Relaxed structures from a DFT study of these cases:
- the reaction O-H* + Hf(NMe2)4 → O-Hf(NMe2)3* + HNMe2 (Hf(NMe2)4 = tetrakis(dimethylamido)hafnium) at a full inhibitor layer of trimethoxy(propyl)silane (bound by Si(nPr)(OMe)3 + H* → SiC5H13O2* + CH4O; 2.8 per nm²), less one molecule per cell, on amorphous SiO2 with 4.1 OH per nm²
- tetrakis(dimethylamido)hafnium adsorbed on a full inhibitor layer of trimethoxy(propyl)silane (bound by Si(nPr)(OMe)3 + H* → SiC5H13O2* + CH4O; 2.8 per nm²), less one molecule per cell, on amorphous SiO2 with 4.1 OH per nm²
- the reaction O-[C5H13O2Si]* + Hf(NMe2)4 → O-Hf(NMe2)3* + [C5H13O2Si]NMe2 (Hf(NMe2)4 = tetrakis(dimethylamido)hafnium) at a full inhibitor layer of trimethoxy(propyl)silane (bound by Si(nPr)(OMe)3 + H* → SiC5H13O2* + CH4O; 2.8 per nm²), less one molecule per cell, on amorphous SiO2 with 4.1 OH per nm²
- the reaction O-H* + Hf(NMe2)4 → O-Hf(NMe2)3* + HNMe2 (Hf(NMe2)4 = tetrakis(dimethylamido)hafnium) at a full inhibitor layer of trimethoxy(propyl)silane (bound by Si(nPr)(OMe)3 + H* → SiC5H13O2* + CH4O; 2.8 per nm²) on amorphous SiO2 with 4.1 OH per nm²
- tetrakis(dimethylamido)hafnium adsorbed on a full inhibitor layer of trimethoxy(propyl)silane (bound by Si(nPr)(OMe)3 + H* → SiC5H13O2* + CH4O; 2.8 per nm²) on amorphous SiO2 with 4.1 OH per nm²
- the reaction O-[C5H13O2Si]* + Hf(NMe2)4 → O-Hf(NMe2)3* + [C5H13O2Si]NMe2 (Hf(NMe2)4 = tetrakis(dimethylamido)hafnium) at a full inhibitor layer of trimethoxy(propyl)silane (bound by Si(nPr)(OMe)3 + H* → SiC5H13O2* + CH4O; 2.8 per nm²) on amorphous SiO2 with 4.1 OH per nm²

They can include metastable forms and reference structures, such as a clean host or a free molecule. Learned potentials proposed many of the starting structures, and made any amorphous part.

A slab (C16H53HfN3O64Si31), relaxed in r2SCAN+rVV10 with the first 34 atoms held:
168
Lattice="12.0481 0 0 -0.1842 12.0409 0 0 0 32.5" pbc="T T F"
H 6.495 8.504 6
H 1.397 2.37 6.221
H 5.891 4.253 6.189
H 11.44 11.547 6.236
O 0.269 11.591 6.618
O 0.771 2.226 6.933
O 8.161 3.645 7.092
H 10.633 4.226 7.212
Si 6.606 3.958 7.436
Si 6.571 8.685 7.449
Si 0.771 0.764 7.654
O 7.192 10.182 7.744
H 2.94 4.14 7.884
Si 9.444 3.98 8.027
O 5.941 2.668 8.148
O 7.549 7.546 8.092
O 5.076 8.57 8.086
O 2.237 0.405 8.21
O 6.488 5.182 8.481
O 9.145 0.083 8.704
O 11.695 0.874 8.784
O 9.067 5.368 8.81
O 3.884 10.753 8.875
O 9.703 2.679 8.951
Si 7.654 6.183 8.968
Si 7.948 10.878 9.001
Si 3.326 0.06 9.347
Si 10.2 1.178 9.301
Si 4.285 9.267 9.312
O 8.806 9.659 9.647
O 2.968 8.441 9.835
O 6.863 11.426 10.101
O 5.329 9.28 10.562
O 2.308 11.819 10.685
Si 3.017 4.302 9.328
O 3.028 5.895 9.477
O 4.475 1.159 9.662
Si 5.363 2.511 9.662
O 4.376 3.735 9.994
O 1.787 3.606 10.126
O 7.321 6.454 10.526
Si 2.849 7.028 10.584
O 6.551 2.622 10.775
O 10.341 1.086 10.901
Si 9.2 9.474 11.215
O 1.4 6.804 11.277
O 10.671 10.044 11.475
Si 1.308 3.332 11.65
O 11.736 3.263 11.565
O 4.124 7.046 11.602
O 9.025 7.961 11.725
Si 7.11 11.467 11.718
O 9.052 3.155 11.847
Si 10.477 2.325 11.928
Si 4.975 8.408 11.923
O 7.962 0.848 12.032
Si 7.589 2.409 11.999
Si 7.678 7.086 11.971
Si 1.99 0.312 12.118
O 8.169 10.336 12.101
O 1.983 1.947 12.194
O 0.294 11.874 12.321
O 6.41 7.965 12.517
O 1.72 4.595 12.611
Si 1.164 6.135 12.744
Si 11.416 10.642 12.777
O 5.9 11.301 12.784
O 3.993 9.281 12.868
O 7.991 5.97 13.074
O 2.721 11.64 13.246
O 0.279 9.406 13.276
O 10.738 1.811 13.423
O 11.715 6.12 13.354
O 7.037 2.756 13.476
H 9.299 3.845 13.595
O 1.932 7.202 13.721
Si 3.327 10.303 13.939
O 10.369 11.265 13.866
Si 1.12 8.504 14.328
Si 5.92 11.304 14.433
Si 10.253 0.705 14.503
O 9.291 4.188 14.498
Si 8.599 5.657 14.55
H 0.439 3.224 14.552
O 8.711 1.042 14.824
Si 7.333 1.923 14.873
H 1.858 2.181 14.896
Si 11.339 6.468 14.944
O 9.742 6.738 14.947
O 2.261 9.509 14.872
O 4.483 10.77 14.944
O 6.204 0.766 14.979
H 4.358 7.453 14.958
O 7.011 10.292 15.057
C 1.266 3.035 15.231
H 1.899 3.918 15.274
O 0.044 7.881 15.349
H 9.788 9.632 15.552
O 7.445 5.578 15.679
O 11.085 0.842 15.867
O 11.852 5.317 15.903
H 6.978 6.418 15.891
C 4.704 7.614 15.98
O 6.106 7.884 15.973
H 7.225 3.825 16.073
O 7.161 2.856 16.158
O 1.504 0.223 16.302
H 3.501 0.784 16.369
H 4.14 8.435 16.423
Si 6.879 9.286 16.359
O 0.74 2.778 16.56
H 4.526 6.707 16.562
C 9.538 9.496 16.603
O 8.349 8.732 16.74
Si 0.296 1.187 16.826
C 2.768 0.232 16.963
H 3.085 3.469 17.05
H 9.656 3.81 17.05
H 10.347 8.951 17.087
H 9.434 10.482 17.075
H 2.922 11.242 17.066
H 5.015 10.317 17.587
Hf 0.235 4.825 17.811
H 1.847 7.292 17.844
C 6.087 10.19 17.775
H 6.5 11.207 17.766
H 0.638 8.581 17.947
H 2.709 0.689 17.957
C 3.282 3.869 18.044
H 4.133 4.565 17.963
C 9.544 3.65 18.126
H 9.222 2.606 18.259
H 11.328 10.844 18.346
H 8.719 4.287 18.477
C 1.026 7.685 18.454
C 11.961 0.908 18.606
N 2.116 4.514 18.611
N 0 6.68 18.647
H 6.096 7.451 18.61
H 3.63 3.033 18.671
H 10.94 1.255 18.789
N 10.785 3.929 18.824
H 0.9 11.149 18.908
C -0.138 11.477 19.022
H 10.553 8.108 19.113
H 4.583 8.23 19.085
H 0.552 1.544 19.229
C 6.31 9.547 19.153
C 5.655 8.178 19.296
H 7.384 9.455 19.339
H 1.458 8.011 19.415
C 10.995 7.178 19.502
H 10.194 6.444 19.594
C 2.457 5.041 19.922
H 3.296 5.753 19.867
H 5.918 10.216 19.925
C 10.694 3.689 20.244
H 5.774 7.788 20.308
H 1.607 5.56 20.368
H 10.448 2.64 20.469
H 11.369 7.408 20.515
C 11.454 11.238 20.455
H 2.766 4.237 20.608
H 10.403 11.512 20.579
H 11.642 3.92 20.736
H 9.913 4.309 20.708
H 11.563 10.189 20.737
H -0.012 11.841 21.155

A molecule (C7H19NO2Si), relaxed in r2SCAN+rVV10:
30
C7H19NO2Si
Si -0.189 0.255 0.529
C -1.038 -0.652 -3.519
C -0.246 -0.292 -2.269
C -1.125 -0.184 -1.017
H -0.394 -0.728 -4.398
H -1.548 -1.611 -3.394
H -1.801 0.101 -3.726
H 0.532 -1.044 -2.103
H 0.277 0.657 -2.426
H -1.911 0.562 -1.188
H -1.644 -1.136 -0.85
C 1.122 2.487 1.208
O 0.37 1.771 0.239
H 1.298 3.492 0.826
H 2.086 2.005 1.396
H 0.582 2.558 2.157
C -2.471 0.764 1.838
O -1.172 0.195 1.843
H -3.146 0.208 1.181
H -2.863 0.723 2.854
H -2.45 1.809 1.513
C 1.017 -1.918 1.799
N 1.122 -0.755 0.944
C 2.392 -0.664 0.254
H 1.117 -2.853 1.229
H 1.807 -1.912 2.561
H 0.056 -1.924 2.311
H 3.222 -0.587 0.969
H 2.417 0.218 -0.388
H 2.581 -1.545 -0.374
